Relaxed structures: P63/mmc La(0001) on P42/mnm RuO2(110)

7 cells of La(0001) on 4 of RuO2(110), with [1-100] along [001]; the film is strained by −3.7% and −4.2% in the plane and +6.2% along its normal. The learned potential PET-MAD placed the film on the substrate, for up to three pairs of terminations. DFT then relaxed up to 6 Å on each side of the interface, with the rest of the substrate held and the rest of the film rigid, and the same atoms of each slab alone.

The interface (La28O64Ru32), relaxed in r2SCAN+rVV10:
124
Lattice="-6.2205 0 0 -3.1103 -12.639 0 0 0 35.84" pbc="T T F"
O -6.225 -12.634 6.626
O -3.115 -12.634 6.626
O -6.225 -6.315 6.626
O -3.115 -6.315 6.626
O -7.775 -10.678 7.75
O -4.664 -10.678 7.75
O -7.773 -8.276 7.749
O -4.663 -8.276 7.749
Ru -4.668 -6.318 7.718
Ru -1.557 -6.318 7.718
O -4.664 -4.359 7.75
O -1.554 -4.359 7.75
O -4.663 -1.957 7.749
O -1.553 -1.957 7.749
Ru -4.668 0.001 7.718
Ru -1.557 0.001 7.718
Ru -6.218 -9.477 7.894
Ru -3.108 -9.477 7.894
Ru -6.218 -3.157 7.894
Ru -3.108 -3.157 7.894
O -9.329 -12.638 9.008
O -6.219 -12.638 9.008
O -6.219 -6.318 9.008
O -3.109 -6.318 9.008
O -6.222 -9.48 9.763
O -3.111 -9.48 9.763
O -6.222 -3.16 9.763
O -3.111 -3.16 9.763
Ru -9.329 -12.637 10.948
Ru -6.219 -12.637 10.948
Ru -6.219 -6.317 10.948
Ru -3.109 -6.317 10.948
O -7.774 -11.418 10.962
O -4.664 -11.418 10.962
Ru -7.776 -9.479 10.977
Ru -4.666 -9.479 10.977
O -7.774 -7.539 10.964
O -4.664 -7.539 10.964
O -4.664 -5.099 10.962
O -1.554 -5.099 10.962
Ru -4.666 -3.159 10.977
Ru -1.555 -3.159 10.977
O -4.664 -1.219 10.964
O -1.553 -1.219 10.964
O -6.22 -9.479 12.197
O -3.11 -9.479 12.197
O -6.22 -3.16 12.197
O -3.11 -3.16 12.197
O -6.221 -6.319 12.898
O -3.11 -6.319 12.898
O -3.11 0 12.898
O 0 0 12.898
Ru -4.665 -12.637 14.149
O -7.774 -10.715 14.132
O -4.663 -10.709 14.137
Ru -6.226 -9.481 14.123
Ru -3.105 -9.481 14.123
O -4.667 -8.254 14.137
O -7.777 -8.248 14.13
O -4.663 -4.396 14.107
O -1.554 -4.394 14.1
Ru -6.221 -3.162 14.087
Ru -3.11 -3.161 14.087
O -4.667 -1.93 14.101
O -1.556 -1.928 14.106
Ru -4.665 -6.325 14.151
Ru -1.555 -6.314 14.153
Ru -4.666 -0.009 14.152
O -6.22 -12.629 15.348
O -6.219 -6.324 15.349
O -3.11 -12.629 15.351
O -3.11 -6.326 15.352
O -6.224 -3.164 16.002
O -3.113 -3.165 16.002
O -6.244 -9.483 16.075
O -3.091 -9.485 16.073
Ru -4.667 -9.485 17.21
Ru -4.669 -3.156 17.152
Ru -1.558 -3.169 17.151
Ru -7.778 -9.484 17.304
O -4.669 -5.082 17.324
O -1.556 -5.087 17.308
O -4.668 -1.237 17.295
O -1.561 -1.246 17.316
O -4.67 -11.414 17.38
O -4.668 -7.555 17.384
Ru -6.215 -6.328 17.43
Ru -3.124 -6.321 17.433
Ru -3.106 0 17.428
Ru -0.017 -0.008 17.425
O -7.781 -11.418 17.534
O -7.779 -7.55 17.526
O -6.218 -3.157 18.692
O -3.121 -3.155 18.69
O -6.146 -9.485 18.767
O -3.188 -9.484 18.785
La -1.558 -5.575 19.581
La -4.669 -0.782 19.576
La -4.658 -11.219 19.715
La -4.662 -7.757 19.718
La -4.667 -4.505 19.72
La -1.558 -1.838 19.724
La -7.774 -9.506 20.32
La -2.999 -11.426 23.276
La -3.005 -7.575 23.279
La -6.126 -5.955 23.312
La -2.971 -4.062 23.324
La -6.09 -2.293 23.333
La -3.005 -0.398 23.327
La -5.895 -9.493 23.351
La -5.037 -11.286 26.232
La -8.148 -9.481 26.232
La -5.037 -7.675 26.232
La -1.927 -5.87 26.232
La -5.037 -4.064 26.232
La -1.927 -2.258 26.232
La -5.037 -0.453 26.232
La -7.127 -11.294 29.209
La -4.016 -9.488 29.209
La -7.127 -7.683 29.209
La -4.016 -5.877 29.209
La -7.127 -4.072 29.209
La -4.016 -2.266 29.209
La -0.906 -0.46 29.209

The strained slab of P63/mmc La(0001) alone (La28), relaxed in r2SCAN+rVV10:
28
Lattice="-6.2205 0 0 -3.1103 -12.639 0 0 0 23.04" pbc="T T F"
La -2.047 -5.88 7.179
La -5.113 -0.484 7.34
La -5.139 -11.338 7.402
La -8.262 -9.578 7.423
La -5.211 -7.722 7.367
La -2.079 -2.33 7.389
La -5.128 -4.183 7.487
La -3.054 -7.702 10.148
La -6.168 -9.578 10.202
La -6.255 -5.984 10.248
La -3.017 -4.167 10.245
La -6.178 -2.273 10.167
La -3.08 -11.369 10.255
La -3.081 -0.541 10.272
La -5.113 -11.332 13.312
La -8.223 -9.527 13.312
La -5.113 -7.721 13.312
La -2.002 -5.916 13.312
La -5.113 -4.11 13.312
La -2.002 -2.305 13.312
La -5.113 -0.499 13.312
La -7.202 -11.34 16.289
La -4.091 -9.535 16.289
La -7.202 -7.729 16.289
La -4.091 -5.923 16.289
La -7.202 -4.118 16.289
La -4.091 -2.312 16.289
La -0.981 -0.507 16.289
